Relaxed crystal structures

CdAu2SiSeS3 (Cm), relaxed in HSE06:
{"group": "Cm", "cell": {"a": 8.156, "b": 7.878, "c": 7.184, "beta": 125.79}, "sites": [["Au", "4b", 0, 0.1988, 0], ["Cd", "2a", 0.3658, 0, 0.5062], ["Si", "2a", 0.9008, 0, 0.5098], ["Se", "2a", 0.2431, 0, 0.7691], ["S", "2a", 0.7778, 0, 0.7089], ["S", "4b", 0.3267, 0.2807, 0.2982]]}

Ag2CdSiTe4 (I-42m), relaxed in HSE06:
{"group": "I-42m", "cell": {"a": 6.302, "c": 12.768}, "sites": [["Cd", "2a", 0, 0, 0], ["Si", "2b", 0, 0, 0.5], ["Ag", "4d", 0, 0.5, 0.25], ["Te", "8i", 0.2737, 0.2737, 0.1199]]}
